Relaxed point defects in CsBaSb (Pnma)

Each is one defect in a periodic cell, named by the atoms that it adds and removes. Nearby atoms may have rearranged, and its site needn't be the most stable one. Unless it was free, the lattice is the bulk crystal's, which may come from another functional.

One Sb vacancy (Ba16Cs16Sb15, charge +3), relaxed in r2SCAN+rVV10:
47
Lattice="-9.6923 0 10.027 -9.6923 0 -10.027 -9.6923 -11.6629 0" pbc="T T T"
Ba -16.027 -7.286 -9.183
Cs -19.22 -10.207 -8.228
Cs -14.437 -4.443 -6.725
Sb -17.406 -7.319 -5.994
Sb -7.703 -1.428 -5.988
Ba -11.206 -1.441 -5.886
Ba -17.866 -10.207 -4.265
Ba -17.892 -4.396 -4.198
Ba -8.185 -4.365 -4.207
Sb -21.247 -10.206 -3.959
Sb -11.678 -4.346 -4.021
Cs -14.453 -7.124 -3.365
Cs -4.768 -1.631 -3.353
Cs -14.644 -1.461 -3.252
Cs -9.709 -7.192 -1.763
Cs -19.614 -7.126 -1.833
Cs -9.92 -1.628 -1.841
Sb -26.279 -10.201 -0.993
Sb -16.553 -4.4 -1.002
Sb -6.868 -4.333 -1.002
Ba -22.79 -10.207 -0.856
Ba -12.509 -10.216 -0.844
Ba -13.069 -4.354 -0.839
Ba -16.018 -1.458 0.846
Sb -12.655 -7.35 0.946
Ba -16.053 -7.136 0.937
Sb -22.237 -7.293 0.996
Ba -6.357 -1.61 0.952
Sb -12.54 -1.461 0.995
Sb -2.958 -1.413 0.96
Cs -9.66 -4.407 1.748
Cs -19.355 -4.335 1.744
Cs -19.558 -10.206 1.923
Cs -24.159 -10.199 3.206
Cs -14.437 -4.305 3.293
Cs -14.407 -10.204 3.448
Sb -17.382 -7.304 4.016
Sb -7.704 -1.449 4.023
Ba -11.215 -7.302 4.134
Ba -20.848 -7.234 4.155
Ba -11.172 -1.521 4.164
Sb -21.434 -10.207 5.91
Ba -17.94 -10.207 5.877
Sb -11.693 -4.414 6.011
Cs -14.638 -7.297 6.783
Cs -9.703 -1.558 8.266
Ba -13.076 -4.394 9.193

One Sb vacancy (Ba16Cs16Sb15, charge +1), relaxed in r2SCAN+rVV10:
47
Lattice="-9.6923 0 10.027 -9.6923 0 -10.027 -9.6923 -11.6629 0" pbc="T T T"
Ba -16.033 -7.286 -9.175
Cs -19.296 -10.209 -8.272
Cs -14.457 -4.391 -6.755
Sb -17.393 -7.316 -5.973
Sb -7.697 -1.433 -5.974
Ba -11.175 -1.456 -5.868
Ba -17.893 -4.366 -4.177
Ba -8.19 -4.389 -4.184
Ba -17.849 -10.205 -4.112
Sb -21.301 -10.207 -3.99
Sb -11.678 -4.374 -4.021
Cs -14.543 -7.203 -3.335
Cs -4.849 -1.556 -3.314
Cs -14.616 -1.459 -3.255
Cs -19.546 -7.186 -1.789
Cs -9.843 -1.559 -1.788
Cs -9.758 -7.281 -1.748
Sb -26.224 -10.201 -0.997
Sb -16.534 -4.407 -0.986
Sb -6.846 -4.333 -0.987
Ba -13.046 -10.208 -0.861
Ba -22.747 -10.206 -0.842
Ba -13.056 -4.377 -0.84
Ba -16.024 -7.32 0.82
Ba -6.332 -1.437 0.836
Ba -16.027 -1.461 0.851
Sb -22.244 -7.291 0.997
Sb -12.578 -7.327 0.974
Sb -12.545 -1.466 0.996
Sb -2.887 -1.431 0.983
Cs -19.349 -10.207 1.766
Cs -19.314 -4.376 1.754
Cs -9.625 -4.378 1.755
Cs -24.162 -10.205 3.239
Cs -14.45 -4.363 3.263
Cs -14.422 -10.208 3.365
Sb -17.374 -7.309 3.981
Sb -7.686 -1.441 3.989
Ba -20.858 -7.281 4.161
Ba -11.182 -7.293 4.157
Ba -11.168 -1.461 4.163
Ba -17.915 -10.206 5.862
Sb -21.406 -10.205 6.003
Sb -11.684 -4.376 6.008
Cs -14.62 -7.298 6.772
Cs -9.758 -1.459 8.283
Ba -13.06 -4.373 9.192

One Sb vacancy (Ba16Cs16Sb15, charge -1, atomic moments summing to 0.4 μB), relaxed in r2SCAN+rVV10:
47
Lattice="-9.6923 0 10.027 -9.6923 0 -10.027 -9.6923 -11.6629 0" pbc="T T T"
Ba -16.046 -7.284 -9.166
Cs -19.333 -10.212 -8.278
Cs -14.477 -4.346 -6.81
Sb -17.408 -7.315 -5.99
Sb -7.739 -1.439 -6.001
Ba -11.194 -1.443 -5.883
Ba -17.88 -4.388 -4.146
Ba -8.203 -4.358 -4.147
Sb -21.316 -10.204 -4.015
Ba -17.791 -10.21 -4.009
Sb -11.687 -4.362 -4.033
Cs -14.551 -7.213 -3.378
Cs -4.876 -1.546 -3.402
Cs -14.599 -1.469 -3.23
Cs -9.768 -7.309 -1.752
Cs -19.572 -7.18 -1.822
Cs -9.852 -1.531 -1.772
Sb -26.178 -10.204 -0.98
Sb -6.846 -4.325 -0.954
Ba -13.228 -10.218 -0.908
Sb -16.529 -4.424 -0.949
Ba -22.663 -10.199 -0.821
Ba -13.071 -4.409 -0.844
Ba -16.06 -7.524 0.797
Ba -6.334 -1.289 0.806
Ba -16.038 -1.467 0.862
Sb -12.562 -7.325 0.967
Sb -22.276 -7.249 1.015
Sb -12.573 -1.491 1.005
Sb -2.852 -1.45 0.954
Cs -19.306 -4.395 1.747
Cs -19.306 -10.202 1.816
Cs -9.622 -4.368 1.773
Cs -14.471 -4.429 3.211
Cs -24.178 -10.184 3.31
Cs -14.419 -10.218 3.415
Sb -17.359 -7.265 4.023
Sb -7.66 -1.482 4.017
Ba -11.17 -7.306 4.15
Ba -20.847 -7.284 4.162
Ba -11.148 -1.429 4.153
Ba -17.835 -10.207 5.849
Sb -21.303 -10.198 6.005
Sb -11.683 -4.358 5.966
Cs -14.597 -7.297 6.79
Cs -9.763 -1.429 8.264
Ba -13.071 -4.348 9.161

One Sb vacancy (Ba16Cs16Sb15, charge +2, atomic moments summing to 0.2 μB), relaxed in r2SCAN+rVV10:
47
Lattice="-9.6923 0 10.027 -9.6923 0 -10.027 -9.6923 -11.6629 0" pbc="T T T"
Ba -16.032 -7.285 -9.177
Cs -19.271 -10.21 -8.268
Cs -14.45 -4.402 -6.752
Sb -17.39 -7.321 -5.973
Sb -7.694 -1.428 -5.97
Ba -11.182 -1.451 -5.874
Ba -17.858 -10.206 -4.177
Ba -17.891 -4.378 -4.181
Ba -8.188 -4.38 -4.188
Sb -21.274 -10.207 -3.97
Sb -11.68 -4.361 -4.019
Cs -14.487 -7.155 -3.349
Cs -4.801 -1.602 -3.341
Cs -14.63 -1.465 -3.253
Cs -9.738 -7.254 -1.755
Cs -19.584 -7.157 -1.806
Cs -9.885 -1.591 -1.812
Sb -26.246 -10.201 -0.997
Sb -16.543 -4.415 -0.984
Sb -6.85 -4.32 -0.987
Ba -12.91 -10.21 -0.873
Ba -22.774 -10.207 -0.846
Ba -13.06 -4.366 -0.834
Ba -16.032 -7.257 0.863
Ba -16.024 -1.46 0.852
Ba -6.341 -1.493 0.877
Sb -22.242 -7.293 0.998
Sb -12.602 -7.341 0.959
Sb -12.544 -1.463 1
Sb -2.913 -1.413 0.973
Cs -19.453 -10.207 1.836
Cs -19.328 -4.361 1.754
Cs -9.635 -4.389 1.755
Cs -24.159 -10.202 3.228
Cs -14.446 -4.351 3.272
Cs -14.403 -10.204 3.409
Sb -17.374 -7.307 3.984
Sb -7.688 -1.447 3.991
Ba -11.188 -7.298 4.148
Ba -20.852 -7.255 4.157
Ba -11.167 -1.493 4.165
Ba -17.916 -10.208 5.864
Sb -21.408 -10.204 5.97
Sb -11.686 -4.397 6.011
Cs -14.626 -7.293 6.779
Cs -9.735 -1.491 8.275
Ba -13.062 -4.378 9.197

One Ba vacancy (Ba15Cs16Sb16, charge -2), relaxed in r2SCAN+rVV10:
47
Lattice="-9.6923 0 10.027 -9.6923 0 -10.027 -9.6923 -11.6629 0" pbc="T T T"
Ba -15.991 -7.222 -9.219
Cs -19.122 -10.203 -7.838
Cs -14.441 -4.37 -6.76
Cs -14.852 -10.207 -6.581
Sb -17.36 -7.092 -6.107
Sb -7.669 -1.65 -6.104
Ba -11.102 -1.41 -5.844
Ba -8.237 -4.412 -4.166
Ba -17.93 -4.334 -4.167
Sb -21.636 -10.204 -4.079
Sb -11.699 -4.377 -4.073
Cs -14.586 -1.472 -3.295
Cs -14.831 -7.509 -3.241
Cs -5.128 -1.248 -3.238
Cs -19.167 -7.797 -2.156
Cs -9.47 -0.952 -2.163
Cs -9.765 -7.282 -1.722
Sb -16.498 -4.424 -1.03
Sb -6.798 -4.323 -1.033
Sb -26.335 -10.201 -0.891
Ba -22.837 -10.205 -0.855
Ba -13.008 -4.375 -0.907
Sb -16.382 -10.206 -0.733
Ba -12.937 -10.203 -0.718
Ba -15.997 -1.526 0.806
Sb -22.188 -7.305 0.923
Ba -15.993 -7.253 0.933
Sb -12.503 -1.452 0.922
Ba -6.299 -1.501 0.933
Sb -12.493 -7.235 1.031
Sb -2.805 -1.518 1.026
Cs -19.322 -4.464 1.695
Cs -9.627 -4.288 1.681
Cs -19.356 -10.206 1.787
Cs -14.574 -10.198 3.196
Cs -14.446 -4.372 3.266
Sb -17.457 -7.335 4.073
Sb -7.758 -1.408 4.072
Ba -20.952 -7.316 4.159
Ba -11.098 -7.326 4.185
Ba -11.254 -1.428 4.152
Ba -17.941 -10.207 5.933
Sb -11.701 -4.366 5.949
Sb -21.445 -10.208 6.028
Cs -14.595 -7.281 6.727
Cs -9.767 -1.459 8.309
Ba -13.002 -4.377 9.119

One Ba vacancy (Ba15Cs16Sb16, charge -1, atomic moments summing to 0.4 μB), relaxed in r2SCAN+rVV10:
47
Lattice="-9.6923 0 10.027 -9.6923 0 -10.027 -9.6923 -11.6629 0" pbc="T T T"
Ba -15.993 -7.233 -9.222
Cs -19.133 -10.206 -7.873
Cs -14.443 -4.378 -6.764
Sb -17.38 -7.111 -6.09
Sb -7.688 -1.634 -6.087
Ba -11.118 -1.464 -5.875
Ba -8.239 -4.426 -4.158
Ba -17.93 -4.323 -4.156
Sb -21.595 -10.204 -4.107
Sb -11.707 -4.383 -4.069
Cs -14.599 -1.483 -3.286
Cs -14.801 -7.487 -3.237
Cs -5.102 -1.268 -3.232
Cs -19.18 -7.745 -2.133
Cs -9.48 -1.005 -2.14
Cs -9.769 -7.286 -1.724
Sb -16.501 -4.411 -1.024
Sb -6.805 -4.332 -1.026
Sb -26.307 -10.2 -0.916
Ba -13.005 -4.371 -0.902
Ba -22.829 -10.209 -0.827
Sb -16.395 -10.203 -0.73
Ba -12.931 -10.2 -0.73
Ba -15.998 -1.515 0.807
Sb -22.194 -7.306 0.921
Ba -15.992 -7.235 0.923
Ba -6.299 -1.515 0.932
Sb -12.502 -1.449 0.929
Sb -12.502 -7.239 1.02
Sb -2.813 -1.508 1.018
Cs -19.326 -4.475 1.698
Cs -9.633 -4.28 1.692
Cs -19.36 -10.21 1.796
Cs -14.563 -10.207 3.179
Cs -14.45 -4.366 3.268
Cs -24.524 -10.207 3.44
Sb -17.437 -7.337 4.067
Sb -7.738 -1.41 4.073
Ba -20.936 -7.318 4.157
Ba -11.124 -7.274 4.153
Ba -11.239 -1.429 4.161
Ba -17.952 -10.206 5.923
Sb -21.451 -10.205 6.024
Sb -11.701 -4.364 5.96
Cs -14.606 -7.266 6.74
Cs -9.771 -1.452 8.308
Ba -13.002 -4.373 9.127

One interstitial Sb atom (Ba16Cs16Sb17, charge +1), relaxed in r2SCAN+rVV10:
49
Lattice="-9.6923 0 10.027 -9.6923 0 -10.027 -9.6923 -11.6629 0" pbc="T T T"
Ba -16.022 -7.309 -9.179
Cs -19.226 -10.197 -8.17
Cs -14.409 -4.341 -6.881
Sb -17.465 -7.209 -6.061
Sb -7.694 -1.515 -6.036
Ba -11.141 -1.457 -5.827
Ba -17.798 -10.214 -4.278
Ba -8.135 -4.459 -4.233
Ba -18.023 -4.306 -4.182
Sb -21.328 -10.229 -3.968
Sb -11.56 -4.371 -4.022
Cs -14.856 -6.151 -3.633
Sb -14.512 -9.509 -3.276
Cs -4.926 -1.685 -3.261
Cs -14.639 -1.415 -3.286
Cs -19.465 -7.28 -1.783
Cs -9.734 -1.525 -1.828
Cs -9.817 -7.22 -1.688
Sb -16.234 -10.355 -1.075
Sb -26.296 -10.202 -1.019
Sb -6.84 -4.438 -1.016
Sb -16.602 -4.326 -0.962
Ba -22.791 -10.203 -0.866
Ba -13.038 -4.337 -0.828
Ba -12.734 -10.154 -0.44
Ba -15.961 -7.281 0.755
Ba -16.035 -1.457 0.833
Ba -6.292 -1.583 0.855
Sb -12.534 -1.445 0.928
Sb -22.218 -7.344 1.034
Sb -12.546 -7.154 1.126
Sb -2.869 -1.566 1.078
Cs -19.226 -10.247 1.521
Cs -9.612 -4.404 1.719
Cs -19.349 -4.446 1.811
Cs -24.212 -10.264 3.104
Cs -14.511 -4.384 3.252
Cs -14.508 -10.225 3.394
Sb -17.499 -7.438 3.935
Sb -7.775 -1.401 3.994
Ba -11.249 -1.586 4.085
Ba -20.981 -7.389 4.249
Ba -11.2 -7.308 4.24
Ba -18.062 -10.24 5.918
Sb -11.748 -4.406 6.026
Sb -21.527 -10.483 6.218
Cs -14.675 -7.343 6.713
Cs -9.807 -1.557 8.4
Ba -13.053 -4.447 9.187

One interstitial Sb atom (Ba16Cs16Sb17, charge +3), relaxed in r2SCAN+rVV10:
49
Lattice="-9.6923 0 10.027 -9.6923 0 -10.027 -9.6923 -11.6629 0" pbc="T T T"
Ba -16.173 -7.278 -9.187
Cs -19.205 -10.215 -7.796
Cs -14.616 -4.501 -6.687
Sb -17.487 -7.398 -5.977
Sb -7.788 -1.353 -5.985
Ba -11.322 -1.403 -5.885
Ba -17.931 -4.57 -4.183
Ba -8.241 -4.179 -4.178
Sb -21.451 -10.218 -3.971
Ba -17.979 -10.213 -4.046
Sb -11.786 -4.284 -4.043
Cs -14.521 -7.536 -3.207
Cs -14.72 -1.516 -3.232
Cs -4.843 -1.214 -3.202
Cs -9.662 -6.888 -2.014
Cs -19.632 -7.259 -1.73
Cs -9.95 -1.489 -1.716
Ba -10.794 -10.201 -1.102
Sb -26.592 -10.197 -1.023
Sb -16.617 -4.435 -0.977
Sb -6.92 -4.306 -0.967
Ba -23.016 -10.203 -0.874
Ba -13.188 -4.464 -0.882
Sb -16.784 -10.204 -0.696
Sb -13.986 -10.203 -0.517
Sb -12.74 -7.792 0.765
Ba -16.18 -1.467 0.827
Sb -3.045 -0.957 0.75
Sb -22.399 -7.234 0.924
Sb -12.719 -1.515 0.928
Ba -16.178 -7.231 0.954
Ba -6.485 -1.516 0.956
Cs -19.672 -10.203 1.847
Cs -19.371 -4.363 1.781
Cs -9.686 -4.383 1.798
Cs -24.232 -10.207 3.218
Cs -14.622 -4.235 3.322
Cs -14.604 -10.208 3.388
Ba -20.959 -7.179 4.098
Sb -17.483 -7.134 4.069
Ba -11.27 -1.562 4.099
Sb -7.788 -1.612 4.072
Ba -11.326 -7.366 4.152
Ba -17.846 -10.206 5.623
Sb -21.306 -10.204 5.71
Sb -11.787 -4.465 5.967
Cs -14.724 -7.232 6.786
Cs -9.668 -1.854 7.994
Ba -13.185 -4.287 9.137

One interstitial Sb atom (Ba16Cs16Sb17, charge -1), relaxed in r2SCAN+rVV10:
49
Lattice="-9.6923 0 10.027 -9.6923 0 -10.027 -9.6923 -11.6629 0" pbc="T T T"
Ba -16.007 -7.284 -9.198
Cs -19.163 -10.2 -8.193
Cs -14.471 -4.256 -6.897
Sb -17.408 -7.307 -6.04
Sb -7.718 -1.418 -6.034
Ba -11.184 -1.436 -5.926
Sb -21.574 -10.199 -4.168
Ba -17.842 -4.411 -4.216
Ba -8.147 -4.326 -4.222
Ba -18.054 -10.196 -4.067
Sb -11.641 -4.332 -4.065
Cs -14.442 -7.106 -3.528
Cs -14.573 -1.452 -3.28
Sb -15.473 -10.193 -1.807
Cs -9.633 -7.227 -1.841
Cs -19.603 -7.063 -1.781
Cs -9.903 -1.661 -1.797
Sb -26.143 -10.197 -1.003
Sb -16.5 -4.404 -1.022
Sb -6.803 -4.327 -1.033
Ba -13.047 -4.386 -0.876
Ba -22.561 -10.198 -0.842
Ba -12.376 -10.198 -0.846
Sb -17.953 -10.196 -0.516
Ba -16.015 -7.517 0.601
Ba -6.325 -1.226 0.604
Ba -16.003 -1.452 0.836
Sb -12.446 -7.25 0.92
Sb -2.757 -1.493 0.922
Sb -22.28 -7.241 1.036
Sb -12.582 -1.505 1.028
Cs -19.243 -4.374 1.717
Cs -9.541 -4.352 1.707
Cs -19.797 -10.213 2.264
Cs -14.459 -10.197 3.018
Cs -14.462 -4.479 3.13
Cs -24.231 -10.192 3.532
Sb -17.296 -7.233 3.939
Sb -7.602 -1.5 3.932
Ba -11.179 -7.291 4.099
Ba -20.772 -7.193 4.145
Ba -11.082 -1.54 4.15
Ba -17.676 -10.2 5.769
Sb -21.134 -10.197 5.902
Sb -11.642 -4.405 5.962
Cs -14.436 -1.638 6.504
Cs -14.572 -7.288 6.741
Cs -9.627 -1.498 8.186
Ba -13.045 -4.354 9.153

One interstitial Sb atom (Ba16Cs16Sb17, charge -3), loosely relaxed in r2SCAN+rVV10:
49
Lattice="-9.6923 0 10.027 -9.6923 0 -10.027 -9.6923 -11.6629 0" pbc="T T T"
Ba -16.016 -7.243 -9.121
Cs -19.313 -10.214 -8.22
Cs -14.57 -4.321 -6.444
Sb -17.48 -7.251 -5.988
Sb -7.623 -1.392 -5.988
Ba -11.117 -1.381 -5.821
Ba -17.904 -10.156 -4.151
Ba -7.984 -4.343 -4.125
Sb -21.417 -10.173 -4.02
Sb -11.429 -4.344 -4.004
Ba -18.076 -4.302 -3.909
Cs -14.492 -7.393 -3.519
Cs -14.46 -1.364 -3.492
Cs -4.908 -1.506 -3.112
Cs -19.618 -7.476 -1.798
Sb -15.426 -4.403 -1.83
Cs -9.736 -7.255 -1.703
Cs -9.748 -1.414 -1.731
Sb -16.605 -10.102 -0.952
Sb -26.278 -10.208 -0.926
Sb -6.778 -4.34 -0.883
Ba -22.84 -10.228 -0.824
Ba -13.184 -10.104 -0.811
Ba -12.447 -4.361 -0.79
Ba -22.167 -4.317 -0.696
Sb -18.612 -4.253 -0.507
Ba -16.253 -6.829 0.529
Ba -16.257 -1.851 0.498
Ba -6.381 -1.422 0.887
Sb -12.582 -7.316 1.022
Sb -12.564 -1.383 0.998
Sb -22.316 -7.381 1.132
Sb -3.01 -1.286 1.153
Cs -19.316 -10.144 1.799
Cs -9.526 -4.348 1.933
Cs -19.659 -4.414 2.59
Cs -14.512 -4.332 3.01
Cs -24.248 -10.331 3.171
Cs -14.563 -10.034 3.195
Sb -7.789 -1.415 4.04
Sb -17.34 -7.298 4.05
Ba -11.247 -1.427 4.149
Ba -11.245 -7.257 4.156
Ba -20.849 -7.338 4.264
Sb -11.973 -4.349 5.843
Ba -17.896 -10.201 5.898
Sb -21.426 -10.212 6.023
Cs -14.602 -7.183 6.901
Cs -10.028 -1.055 8.352

One interstitial Sb atom (Ba16Cs16Sb17, charge +2, atomic moments summing to 0.4 μB), relaxed in r2SCAN+rVV10:
49
Lattice="-9.6923 0 10.027 -9.6923 0 -10.027 -9.6923 -11.6629 0" pbc="T T T"
Ba -16.029 -7.265 -9.185
Cs -19.219 -10.206 -8.174
Cs -14.456 -4.38 -6.763
Sb -17.402 -7.232 -6.016
Sb -7.704 -1.498 -6.013
Ba -11.177 -1.463 -5.828
Ba -17.934 -10.203 -4.286
Ba -8.211 -4.444 -4.216
Ba -17.932 -4.297 -4.204
Sb -21.378 -10.202 -4.009
Sb -11.648 -4.37 -4.004
Sb -14.606 -10.124 -3.609
Cs -14.701 -6.624 -3.281
Cs -4.968 -1.998 -3.261
Cs -14.653 -1.427 -3.297
Cs -19.471 -7.221 -1.814
Cs -9.76 -1.513 -1.825
Cs -9.774 -7.169 -1.652
Sb -16.109 -10.197 -1.152
Sb -26.281 -10.198 -0.988
Sb -6.875 -4.403 -0.993
Sb -16.582 -4.318 -0.978
Ba -22.783 -10.199 -0.896
Ba -13.038 -4.278 -0.814
Ba -12.722 -10.193 -0.427
Ba -15.99 -7.2 0.843
Ba -16.031 -1.472 0.844
Ba -6.296 -1.537 0.845
Sb -22.218 -7.338 0.992
Sb -12.519 -1.403 0.978
Sb -12.572 -7.157 1.074
Sb -2.879 -1.576 1.074
Cs -19.233 -10.2 1.518
Cs -19.345 -4.405 1.789
Cs -9.633 -4.349 1.764
Cs -24.266 -10.215 2.878
Cs -14.47 -4.351 3.266
Cs -14.503 -10.197 3.371
Sb -17.501 -7.403 3.974
Sb -7.797 -1.347 3.976
Ba -11.267 -1.484 4.148
Ba -20.977 -7.294 4.177
Ba -11.181 -7.278 4.195
Ba -17.994 -10.207 5.934
Sb -11.673 -4.384 6.022
Sb -21.5 -10.247 6.269
Cs -14.654 -7.318 6.727
Cs -9.776 -1.565 8.388
Ba -13.043 -4.451 9.209

One interstitial Sb atom (Ba16Cs16Sb17, charge -2, atomic moments summing to 0.4 μB), relaxed in r2SCAN+rVV10:
49
Lattice="-9.6923 0 10.027 -9.6923 0 -10.027 -9.6923 -11.6629 0" pbc="T T T"
Ba -16.02 -7.254 -9.13
Cs -19.326 -10.191 -8.228
Cs -14.565 -4.338 -6.505
Sb -17.467 -7.244 -5.987
Sb -7.661 -1.392 -5.977
Ba -11.149 -1.361 -5.785
Ba -17.898 -10.148 -4.149
Ba -8.027 -4.341 -4.114
Sb -21.417 -10.161 -4.01
Sb -11.49 -4.351 -3.999
Ba -18.102 -4.33 -4.01
Cs -14.499 -7.338 -3.451
Cs -14.501 -1.358 -3.472
Cs -4.915 -1.475 -3.157
Cs -19.643 -7.508 -1.785
Cs -9.731 -7.267 -1.714
Sb -15.598 -4.345 -1.697
Cs -9.735 -1.406 -1.718
Sb -16.585 -10.124 -0.952
Sb -26.281 -10.208 -0.939
Sb -6.742 -4.344 -0.898
Ba -22.837 -10.216 -0.817
Ba -13.149 -10.124 -0.811
Ba -12.531 -4.342 -0.774
Ba -22.189 -4.334 -0.733
Sb -18.385 -4.326 -0.525
Ba -16.215 -6.941 0.627
Ba -16.202 -1.738 0.621
Ba -6.338 -1.428 0.886
Sb -12.583 -7.308 1.012
Sb -12.574 -1.38 1.006
Sb -22.307 -7.352 1.111
Sb -2.935 -1.325 1.125
Cs -19.319 -10.154 1.792
Cs -9.529 -4.349 1.886
Cs -19.744 -4.353 2.515
Cs -14.531 -4.337 3.036
Cs -24.233 -10.294 3.208
Cs -14.545 -10.045 3.204
Sb -7.78 -1.426 4.03
Sb -17.358 -7.286 4.055
Ba -11.245 -7.259 4.147
Ba -11.246 -1.419 4.147
Ba -20.849 -7.329 4.244
Ba -17.896 -10.201 5.885
Sb -11.942 -4.344 5.851
Sb -21.417 -10.192 6.023
Cs -14.603 -7.212 6.868
Cs -9.978 -1.153 8.286

One interstitial Ba atom (Ba17Cs16Sb16, charge +2), relaxed in r2SCAN+rVV10:
49
Lattice="-9.6923 0 10.027 -9.6923 0 -10.027 -9.6923 -11.6629 0" pbc="T T T"
Ba -16.002 -7.298 -9.258
Cs -19.321 -10.153 -8.342
Cs -14.574 -4.382 -6.985
Sb -17.398 -7.346 -6.082
Sb -7.563 -1.674 -6.081
Ba -11.13 -1.473 -6.032
Ba -17.874 -10.306 -4.311
Sb -11.94 -4.388 -4.342
Ba -17.707 -4.392 -4.201
Sb -21.329 -10.306 -4.081
Ba -8.61 -4.389 -4.136
Cs -14.622 -7.332 -3.387
Cs -14.626 -1.454 -3.398
Cs -4.808 -1.079 -3.196
Cs -19.427 -7.367 -1.867
Cs -9.751 -7.344 -1.762
Cs -9.759 -1.429 -1.748
Ba -12.939 -4.394 -1.163
Sb -16.55 -10.292 -1.116
Sb -26.248 -10.145 -1.128
Sb -6.852 -4.383 -1.084
Ba -22.72 -10.356 -0.879
Ba -13.017 -10.08 -0.868
Sb -16.412 -4.389 -0.913
Ba -16.15 -7.489 0.701
Ba -16.166 -1.283 0.69
Ba -6.309 -1.481 0.773
Sb -22.221 -7.403 0.852
Sb -2.831 -1.382 0.858
Sb -12.668 -7.137 0.99
Sb -12.673 -1.641 0.974
Cs -19.343 -4.401 1.63
Cs -19.32 -10.288 1.676
Cs -9.6 -4.392 1.755
Ba -14.651 -4.377 2.151
Cs -24.127 -10.225 3.196
Cs -14.432 -10.218 3.198
Sb -7.715 -1.439 3.941
Ba -20.848 -7.31 3.997
Sb -17.264 -7.107 3.953
Ba -11.185 -1.495 4.145
Ba -11.172 -7.284 4.151
Cs -14.919 -4.378 5.619
Ba -17.882 -10.145 5.709
Sb -21.336 -10.149 5.95
Sb -11.43 -4.393 6.05
Cs -14.484 -7.717 6.822
Cs -9.743 -1.413 8.153
Ba -12.976 -4.388 9.193

One interstitial Ba atom (Ba17Cs16Sb16, charge +1, atomic moments summing to 0.3 μB), relaxed in r2SCAN+rVV10:
49
Lattice="-9.6923 0 10.027 -9.6923 0 -10.027 -9.6923 -11.6629 0" pbc="T T T"
Ba -16.014 -7.319 -9.265
Cs -19.297 -10.195 -8.321
Cs -14.586 -4.392 -7.014
Sb -17.392 -7.323 -6.087
Sb -7.672 -1.59 -6.011
Ba -11.212 -1.451 -6.019
Sb -11.977 -4.388 -4.356
Ba -17.903 -10.249 -4.267
Ba -17.737 -4.394 -4.187
Sb -21.364 -10.271 -4.092
Ba -8.639 -4.386 -4.132
Cs -14.637 -1.443 -3.35
Cs -14.649 -7.351 -3.339
Cs -4.856 -1.133 -3.179
Cs -19.439 -7.331 -1.854
Cs -9.722 -7.36 -1.824
Cs -9.73 -1.408 -1.813
Ba -12.992 -4.397 -1.203
Sb -26.233 -10.219 -1.077
Sb -16.545 -10.221 -1.061
Sb -6.836 -4.383 -1.101
Ba -22.715 -10.326 -0.891
Ba -13.017 -10.108 -0.885
Sb -16.441 -4.401 -0.904
Sb -22.236 -7.376 0.846
Ba -16.076 -7.395 0.82
Ba -6.314 -1.467 0.777
Ba -16.091 -1.391 0.79
Sb -2.843 -1.411 0.842
Sb -12.535 -7.173 0.867
Sb -12.547 -1.608 0.896
Cs -19.297 -10.249 1.707
Cs -19.316 -4.402 1.7
Cs -9.541 -4.388 1.72
Ba -14.229 -4.402 2.191
Cs -24.139 -10.267 3.191
Cs -14.451 -10.159 3.186
Ba -20.931 -7.333 4.02
Sb -17.398 -7.176 4.024
Sb -7.691 -1.453 3.953
Ba -11.207 -7.289 4.101
Ba -11.184 -1.477 4.116
Cs -14.998 -4.395 5.486
Ba -17.905 -10.189 5.756
Sb -21.367 -10.184 5.95
Sb -11.481 -4.384 5.962
Cs -14.52 -7.646 6.791
Cs -9.736 -1.444 8.171
Ba -12.984 -4.39 9.136

Sb in place of one Cs atom (Ba16Cs15Sb17, charge +2), relaxed in r2SCAN+rVV10:
48
Lattice="-9.6923 0 10.027 -9.6923 0 -10.027 -9.6923 -11.6629 0" pbc="T T T"
Ba -15.994 -7.105 -9.226
Sb -18.264 -10.192 -7.737
Cs -14.349 -4.33 -6.799
Sb -17.386 -7.742 -6.19
Sb -7.686 -0.992 -6.183
Ba -11.199 -1.151 -6.088
Ba -17.877 -4.52 -4.346
Ba -8.177 -4.226 -4.336
Sb -11.59 -4.204 -4.178
Sb -21.598 -10.207 -3.881
Ba -18.088 -10.197 -3.838
Cs -14.536 -1.561 -3.386
Cs -14.544 -7.469 -3.192
Cs -4.86 -1.284 -3.201
Cs -19.575 -7.238 -1.724
Cs -9.817 -7.183 -1.699
Cs -9.874 -1.499 -1.714
Sb -16.611 -4.414 -1.153
Sb -6.907 -4.336 -1.154
Ba -13.117 -4.332 -1.018
Sb -16.397 -10.217 -0.9
Ba -22.881 -10.202 -0.713
Ba -12.741 -10.209 -0.619
Sb -26.68 -10.186 -0.368
Ba -16.109 -7.245 0.827
Ba -16.016 -1.622 0.79
Ba -6.399 -1.52 0.837
Sb -12.673 -7.125 0.9
Sb -2.963 -1.633 0.903
Sb -22.255 -7.268 0.998
Sb -12.581 -1.482 0.992
Cs -19.452 -4.391 1.711
Cs -9.775 -4.369 1.698
Cs -19.277 -10.209 1.771
Cs -14.641 -10.203 3.176
Cs -14.375 -4.42 3.205
Cs -23.98 -10.199 3.287
Ba -11.214 -7.599 3.935
Sb -17.405 -7.289 4.094
Sb -7.717 -1.451 4.097
Ba -20.863 -7.284 4.205
Ba -11.18 -1.466 4.197
Sb -11.599 -4.552 5.83
Ba -17.916 -10.211 6.026
Sb -21.311 -10.208 6.084
Cs -14.54 -7.193 6.637
Cs -9.809 -1.562 8.31
Ba -13.1 -4.416 9.005
